Relaxed surfaces of TiHf2B4Hg3 (P-3m1)

Miller indices refer to the conventional cell with roughly a = 3.1 Å, c = 16.2 Å. A slab's termination, or an adsorbate's site, needn't be the most stable one. Unless it was free, the lattice is the bulk crystal's, which may come from another functional.

A (0001) slab (4 B, 2 Hf, 3 Hg and 1 Ti atoms), relaxed in PBEsol with the first 4 atoms held:
10
Lattice="3.1309 0 0 -1.5655 2.7115 0 0 0 28.7164" pbc="T T F"
Ti 0 0 13.119
B 1.565 0.904 14.692
B 0 1.808 14.684
Hf 0 0 16.341
Hg 1.565 0.904 7.438
Hf 0 0 9.877
B 1.565 0.904 11.545
B 0 1.808 11.538
Hg 0 1.808 18.766
Hg 0 0 21.39

A (0001) slab (8 B, 4 Hf, 6 Hg and 2 Ti atoms), relaxed in PBEsol with the first 14 atoms held:
20
Lattice="3.1309 0 0 0 5.4229 0 0 0 31.1953" pbc="T T F"
Hf 0 0 12.375
Hf 1.565 2.711 12.375
B 1.565 0.904 14.033
B 0 1.808 14.025
B 0 3.615 14.033
B 1.565 4.519 14.025
Ti 0 0 15.598
Ti 1.565 2.711 15.598
B 1.565 0.904 17.171
B 0 1.808 17.163
B 0 3.615 17.171
B 1.565 4.519 17.163
Hf 0 0 18.82
Hf 1.565 2.711 18.82
Hg 0 5.201 7.513
Hg 1.565 0.976 9.957
Hg 0 3.566 9.966
Hg 0 1.735 21.238
Hg 1.565 4.568 21.229
Hg 1.565 2.933 23.682
